Relaxed crystal structures

Nb2C (P-31m), relaxed in r2SCAN:
{"group": "P-31m", "cell": {"a": 5.431, "c": 4.949}, "sites": [["Nb", "6k", 0.3376, 0, 0.2491], ["C", "1a", 0, 0, 0], ["C", "2d", "1/3", "2/3", 0.5]]}
